Relaxed structures from a DFT study of an adlayer of C6H6 on Si-terminated Mo3Si(110)

They can include metastable forms and reference structures, such as a clean host or a free molecule. Learned potentials proposed many of the starting structures, and made any amorphous part.

A slab (C42H42Mo72Si36), relaxed in rev-vdW-DF2 with the first 48 atoms held:
192
Lattice="14.6733 0 0 -4.8911 13.8341 0 0 0 27.5" pbc="T T F"
Si 7.337 0 6
Si 3.261 1.153 6
Si -0.815 2.306 6
Si 9.782 3.459 6
Si 5.706 4.611 6
Si 1.63 5.764 6
Si -2.446 6.917 6
Si 8.152 8.07 6
Si 4.076 9.223 6
Si 0 10.376 6
Si -4.076 11.528 6
Si 6.522 12.681 6
Mo 0.815 0.288 6.865
Mo 9.782 0.865 6.865
Mo 7.337 2.594 6.865
Mo 1.63 3.17 6.865
Mo -0.815 4.9 6.865
Mo 8.152 5.476 6.865
Mo 5.706 7.205 6.865
Mo 0 7.782 6.865
Mo -2.446 9.511 6.865
Mo 6.521 10.087 6.865
Mo 4.076 11.817 6.865
Mo -1.63 12.393 6.865
Mo 5.299 0.576 7.729
Mo 12.635 0.576 7.729
Mo 4.484 2.882 7.729
Mo 11.82 2.882 7.729
Mo 3.668 5.188 7.729
Mo 11.005 5.188 7.729
Mo 2.853 7.493 7.729
Mo 10.19 7.493 7.729
Mo 2.038 9.799 7.729
Mo 9.375 9.799 7.729
Mo 1.223 12.105 7.729
Mo 8.559 12.105 7.729
Mo 8.152 0.288 8.594
Mo 2.446 0.865 8.594
Mo 0 2.594 8.594
Mo 8.967 3.17 8.594
Mo 6.522 4.9 8.594
Mo 0.815 5.476 8.594
Mo -1.63 7.205 8.594
Mo 7.337 7.782 8.594
Mo 4.891 9.511 8.594
Mo -0.815 10.087 8.594
Mo -3.261 11.817 8.594
Mo 5.706 12.393 8.594
Si 10.583 1.147 9.434
Si 6.536 2.31 9.432
Si 2.433 3.455 9.432
Si -1.615 4.618 9.434
Si 8.945 5.77 9.435
Si 4.9 6.918 9.427
Si 0.804 8.068 9.435
Si -3.261 9.232 9.434
Si 7.338 10.368 9.436
Si 3.277 11.532 9.434
Si -0.823 12.681 9.428
Si -4.866 13.83 9.434
Mo 4.176 1.477 10.313
Mo 12.947 1.983 10.306
Mo 10.692 3.778 10.309
Mo 4.789 4.286 10.319
Mo 2.54 6.086 10.324
Mo 11.322 6.616 10.306
Mo 3.165 8.902 10.319
Mo 0.914 10.7 10.308
Mo 7.431 12.986 10.302
Mo 1.537 13.512 10.325
Mo 9.058 8.41 10.374
Mo 9.693 11.19 10.376
Mo -0.392 6.345 11.149
Mo 4.477 13.258 11.147
Mo 1.236 1.742 11.157
Mo 8.554 1.725 11.155
Mo 0.416 4.04 11.153
Mo 7.732 4.023 11.155
Mo 6.903 6.324 11.157
Mo -1.217 8.649 11.168
Mo 6.092 8.643 11.155
Mo -2.014 10.959 11.154
Mo 5.301 10.954 11.171
Mo -2.826 13.276 11.157
Mo 9.704 5.977 12.035
Mo 9.044 13.623 12.038
Mo 11.357 1.424 12.108
Mo 5.776 2.037 12.114
Mo 3.183 3.721 12.129
Mo 12.299 4.343 12.095
Mo 4.147 6.661 12.101
Mo 1.555 8.34 12.112
Mo 2.511 11.263 12.11
Mo -0.071 12.942 12.114
Mo 10.807 8.955 12.189
Mo 7.951 10.645 12.199
Si 3.35 1.183 12.684
Si 13.787 2.297 12.679
Si 9.858 3.476 12.677
Si 5.61 4.577 12.685
Si 1.701 5.798 12.69
Si 12.185 6.841 12.67
Si 8.154 8.014 12.693
Si 3.992 9.203 12.692
Si 0.085 10.408 12.678
Si -4.074 11.589 12.698
Si 6.578 12.755 12.664
Si 2.374 13.801 12.691
C 8.538 8.552 14.544
C 10.802 9.652 14.548
C 10.233 11.033 14.547
H 7.507 2.646 14.598
C 10.019 8.513 14.603
C 7.965 9.931 14.569
C 8.75 11.068 14.627
H -2.795 9.556 14.716
H 9.711 1.003 14.781
H 6.889 10.027 14.751
H 10.477 7.556 14.85
H 8.286 12.021 14.884
H 4.401 12.396 14.983
H 5.781 7.662 15.069
H 12.077 4.466 15.255
H 3.649 6.437 15.288
H 8.075 7.858 15.264
H -3.956 11.71 15.27
C 10.266 0.417 15.52
H 6.774 4.846 15.498
C 7.087 2.71 15.608
H -0.964 8.76 15.58
C 5.135 12.877 15.637
C 1.258 3.527 15.746
H 3.355 4.077 15.715
H 0.897 4.556 15.668
H 1.417 8.071 15.734
C 0.34 2.474 15.816
H -0.733 2.681 15.813
C 2.629 3.262 15.764
C -0.199 9.505 15.814
H 0.07 0.336 15.933
C 2.165 0.889 15.907
C 0.794 1.155 15.89
H 4.157 1.741 15.869
C 3.084 1.942 15.851
H 9.667 4.284 15.861
C 1.139 9.114 15.904
H -1.597 11.152 15.94
H 7.277 0.595 15.983
C 11.636 5.176 15.962
C -0.551 10.843 16.014
H -2.367 13.692 15.96
C 6.678 3.946 16.114
C 5.313 7.575 16.055
H -1.195 6.268 16.247
C 4.107 6.881 16.177
C 2.124 10.058 16.199
C 11.209 1.036 16.341
H 11.387 2.11 16.252
C 10.283 5.076 16.294
H 3.169 9.746 16.27
C 0.435 11.79 16.299
C 6.961 1.559 16.388
C 1.771 11.395 16.396
H 0.163 12.838 16.443
C 12.421 6.191 16.514
H 2.544 12.131 16.628
C 5.831 12.127 16.586
H 5.632 11.057 16.692
H 6.852 8.689 17.093
C 9.714 5.991 17.183
C 5.905 8.149 17.182
C 11.921 0.28 17.277
C 6.144 4.033 17.401
H 8.658 5.905 17.449
C 3.491 6.763 17.423
C 11.851 7.109 17.4
C 6.785 12.744 17.401
H 2.552 6.214 17.52
C 6.431 1.644 17.677
C 10.498 7.009 17.734
H 5.815 4.998 17.793
H -2.21 7.905 17.829
H 12.662 0.763 17.918
H 7.335 12.156 18.139
C 6.022 2.881 18.182
H 6.334 0.745 18.29
H 10.053 7.726 18.426
C 5.285 8.037 18.429
C 4.078 7.345 18.549
H 5.601 2.946 19.187
H 5.744 8.491 19.31
H 3.593 7.26 19.523

A slab (C42H42Mo72Si36), relaxed in rev-vdW-DF2 with the first 48 atoms held:
192
Lattice="14.6733 0 0 -4.8911 13.8341 0 0 0 27.5" pbc="T T F"
Si 7.337 0 6
Si 3.261 1.153 6
Si -0.815 2.306 6
Si 9.782 3.459 6
Si 5.706 4.611 6
Si 1.63 5.764 6
Si -2.446 6.917 6
Si 8.152 8.07 6
Si 4.076 9.223 6
Si 0 10.376 6
Si -4.076 11.528 6
Si 6.522 12.681 6
Mo 0.815 0.288 6.865
Mo 9.782 0.865 6.865
Mo 7.337 2.594 6.865
Mo 1.63 3.17 6.865
Mo -0.815 4.9 6.865
Mo 8.152 5.476 6.865
Mo 5.706 7.205 6.865
Mo 0 7.782 6.865
Mo -2.446 9.511 6.865
Mo 6.521 10.087 6.865
Mo 4.076 11.817 6.865
Mo -1.63 12.393 6.865
Mo 5.299 0.576 7.729
Mo 12.635 0.576 7.729
Mo 4.484 2.882 7.729
Mo 11.82 2.882 7.729
Mo 3.668 5.188 7.729
Mo 11.005 5.188 7.729
Mo 2.853 7.493 7.729
Mo 10.19 7.493 7.729
Mo 2.038 9.799 7.729
Mo 9.375 9.799 7.729
Mo 1.223 12.105 7.729
Mo 8.559 12.105 7.729
Mo 8.152 0.288 8.594
Mo 2.446 0.865 8.594
Mo 0 2.594 8.594
Mo 8.967 3.17 8.594
Mo 6.522 4.9 8.594
Mo 0.815 5.476 8.594
Mo -1.63 7.205 8.594
Mo 7.337 7.782 8.594
Mo 4.891 9.511 8.594
Mo -0.815 10.087 8.594
Mo -3.261 11.817 8.594
Mo 5.706 12.393 8.594
Si 10.583 1.146 9.435
Si 6.535 2.31 9.431
Si 2.433 3.457 9.432
Si -1.615 4.616 9.433
Si 8.942 5.769 9.434
Si 4.899 6.917 9.432
Si 0.804 8.067 9.434
Si -3.262 9.231 9.435
Si 7.337 10.368 9.436
Si 3.275 11.53 9.433
Si -0.822 12.68 9.425
Si -4.868 13.829 9.434
Mo 4.174 1.477 10.313
Mo 12.945 1.981 10.309
Mo 10.694 3.777 10.305
Mo 4.791 4.289 10.32
Mo 2.543 6.087 10.328
Mo 11.319 6.614 10.299
Mo 3.168 8.898 10.318
Mo 0.914 10.697 10.315
Mo 7.43 12.985 10.305
Mo 1.537 13.512 10.324
Mo 9.056 8.41 10.376
Mo 9.695 11.19 10.375
Mo -0.396 6.343 11.144
Mo 4.473 13.257 11.146
Mo 1.234 1.739 11.151
Mo 8.555 1.726 11.153
Mo 0.413 4.037 11.153
Mo 7.733 4.024 11.15
Mo 6.901 6.323 11.161
Mo -1.222 8.645 11.167
Mo 6.091 8.641 11.157
Mo -2.012 10.957 11.151
Mo 5.299 10.953 11.17
Mo -2.824 13.276 11.155
Mo 9.706 5.982 12.033
Mo 9.044 13.619 12.042
Mo 11.351 1.421 12.114
Mo 5.771 2.036 12.112
Mo 3.182 3.72 12.119
Mo 12.294 4.345 12.096
Mo 4.147 6.659 12.128
Mo 1.561 8.331 12.11
Mo 2.523 11.268 12.105
Mo -0.08 12.941 12.101
Mo 10.803 8.951 12.193
Mo 7.957 10.646 12.194
Si 3.343 1.188 12.693
Si 13.785 2.293 12.677
Si 9.86 3.481 12.67
Si 5.617 4.568 12.692
Si 1.699 5.788 12.689
Si 12.178 6.843 12.66
Si 8.15 8.013 12.702
Si 3.992 9.204 12.694
Si 0.088 10.396 12.683
Si -4.062 11.585 12.698
Si 6.572 12.753 12.667
Si 2.371 13.807 12.692
C 8.523 8.575 14.55
C 7.977 9.965 14.549
C 10.265 11.023 14.549
H 7.738 2.853 14.575
C 10.005 8.512 14.626
C 10.813 9.634 14.564
C 8.785 11.087 14.614
H -2.788 9.517 14.749
H 6.9 10.081 14.709
H 9.122 0.724 14.811
H -0.432 6.005 14.905
H 10.45 7.549 14.881
H 8.338 12.052 14.854
H 8.28 5.208 15.12
H 12.578 4.198 15.285
H 8.029 7.907 15.275
H -0.667 11.382 15.288
H -3.917 11.696 15.271
H 0.166 0.456 15.436
H 3.737 5.655 15.367
H 4.539 12.168 15.427
H 1.602 12.363 15.369
C 9.951 0.433 15.46
C 7.549 3.232 15.584
C -1.226 6.145 15.644
H 5.922 6.789 15.616
C 1.017 1.101 15.674
H 10.693 2.447 15.654
H -0.173 2.904 15.7
C 3.775 6.68 15.741
H -2.431 13.321 15.711
C 2.296 0.56 15.826
C 0.825 2.475 15.817
C 5.232 12.924 15.809
C 10.842 1.4 15.929
C 7.851 4.561 15.892
C 12.513 5.127 15.862
C 5.006 7.322 15.879
H 1.633 6.848 15.968
C 3.378 1.39 16.129
C 1.908 3.308 16.107
C 2.596 7.352 16.077
H 4.374 0.958 16.248
H 1.749 4.383 16.224
H -0.597 8.144 16.183
H 6.777 1.353 16.311
C 3.187 2.766 16.266
C -0.205 11.592 16.258
C 1.075 12.149 16.304
C -1.319 7.343 16.358
C 5.057 8.631 16.365
H 4.037 3.413 16.497
C 2.644 8.665 16.543
H 6.022 9.124 16.503
C 7.006 2.393 16.557
C 6.296 12.554 16.636
C 11.915 1.026 16.741
C 3.878 9.305 16.69
C 11.487 5.303 16.791
H 1.725 9.198 16.797
H 6.431 11.509 16.92
H 10.749 4.514 16.956
H 12.617 1.781 17.105
H 3.914 10.329 17.068
C 7.196 13.521 17.095
C 7.606 5.049 17.177
C -2.344 7.517 17.292
H 7.839 6.088 17.424
H -1.894 10.881 17.404
C -0.889 11.31 17.442
C 11.398 6.499 17.508
C 1.67 12.43 17.536
H 2.67 12.871 17.572
H 8.032 13.229 17.735
C 6.754 2.882 17.84
H -2.414 8.451 17.854
C 7.053 4.212 18.149
H 10.598 6.636 18.238
H 6.32 2.227 18.598
C -0.292 11.585 18.674
C 0.987 12.145 18.72
H 6.852 4.597 19.15
H -0.825 11.364 19.6
H 1.452 12.36 19.684

A slab (Mo72Si36), relaxed in rev-vdW-DF2 with the first 48 atoms held:
108
Lattice="14.6733 0 0 -4.8911 13.8341 0 0 0 27.5" pbc="T T F"
Si 7.337 0 6
Si 3.261 1.153 6
Si -0.815 2.306 6
Si 9.782 3.459 6
Si 5.706 4.611 6
Si 1.63 5.764 6
Si -2.446 6.917 6
Si 8.152 8.07 6
Si 4.076 9.223 6
Si 0 10.376 6
Si -4.076 11.528 6
Si 6.522 12.681 6
Mo 0.815 0.288 6.865
Mo 9.782 0.865 6.865
Mo 7.337 2.594 6.865
Mo 1.63 3.17 6.865
Mo -0.815 4.9 6.865
Mo 8.152 5.476 6.865
Mo 5.706 7.205 6.865
Mo 0 7.782 6.865
Mo -2.446 9.511 6.865
Mo 6.521 10.087 6.865
Mo 4.076 11.817 6.865
Mo -1.63 12.393 6.865
Mo 5.299 0.576 7.729
Mo 12.635 0.576 7.729
Mo 4.484 2.882 7.729
Mo 11.82 2.882 7.729
Mo 3.668 5.188 7.729
Mo 11.005 5.188 7.729
Mo 2.853 7.493 7.729
Mo 10.19 7.493 7.729
Mo 2.038 9.799 7.729
Mo 9.375 9.799 7.729
Mo 1.223 12.105 7.729
Mo 8.559 12.105 7.729
Mo 8.152 0.288 8.594
Mo 2.446 0.865 8.594
Mo 0 2.594 8.594
Mo 8.967 3.17 8.594
Mo 6.522 4.9 8.594
Mo 0.815 5.476 8.594
Mo -1.63 7.205 8.594
Mo 7.337 7.782 8.594
Mo 4.891 9.511 8.594
Mo -0.815 10.087 8.594
Mo -3.261 11.817 8.594
Mo 5.706 12.393 8.594
Si 0.015 0.005 9.436
Si 10.582 1.148 9.436
Si 6.537 2.311 9.436
Si 2.43 3.453 9.436
Si -1.615 4.616 9.436
Si 8.951 5.759 9.436
Si 4.907 6.922 9.436
Si 0.8 8.065 9.436
Si -3.245 9.228 9.436
Si 7.321 10.37 9.436
Si 3.276 11.534 9.436
Si -0.831 12.676 9.436
Mo 4.172 1.476 10.318
Mo 12.946 1.983 10.318
Mo 10.694 3.781 10.318
Mo 4.795 4.288 10.318
Mo 2.542 6.087 10.318
Mo 11.316 6.594 10.318
Mo 9.063 8.393 10.318
Mo 3.164 8.9 10.318
Mo 0.911 10.698 10.318
Mo 9.686 11.206 10.318
Mo 7.433 13.004 10.317
Mo 1.534 13.511 10.318
Mo 1.223 1.729 11.161
Mo 8.559 1.73 11.162
Mo 0.408 4.035 11.162
Mo 7.744 4.035 11.161
Mo -0.408 6.341 11.161
Mo 6.929 6.341 11.162
Mo -1.223 8.646 11.162
Mo 6.114 8.646 11.161
Mo -2.038 10.952 11.161
Mo 5.298 10.952 11.162
Mo -2.853 13.258 11.162
Mo 4.483 13.257 11.161
Mo 11.34 1.415 12.109
Mo 5.778 2.043 12.109
Mo 3.188 3.721 12.109
Mo 12.3 4.349 12.109
Mo 9.71 6.027 12.108
Mo 4.148 6.655 12.109
Mo 1.558 8.332 12.109
Mo 10.669 8.96 12.109
Mo 8.079 10.638 12.108
Mo 2.518 11.266 12.109
Mo -0.073 12.944 12.109
Mo 9.039 13.572 12.109
Si 3.338 1.181 12.687
Si 13.78 2.278 12.687
Si 9.86 3.486 12.687
Si 5.628 4.584 12.687
Si 1.708 5.792 12.687
Si 12.149 6.889 12.687
Si 8.23 8.098 12.687
Si 3.998 9.195 12.687
Si 0.078 10.403 12.687
Si 10.519 11.501 12.687
Si 6.599 12.709 12.687
Si 2.368 13.806 12.687
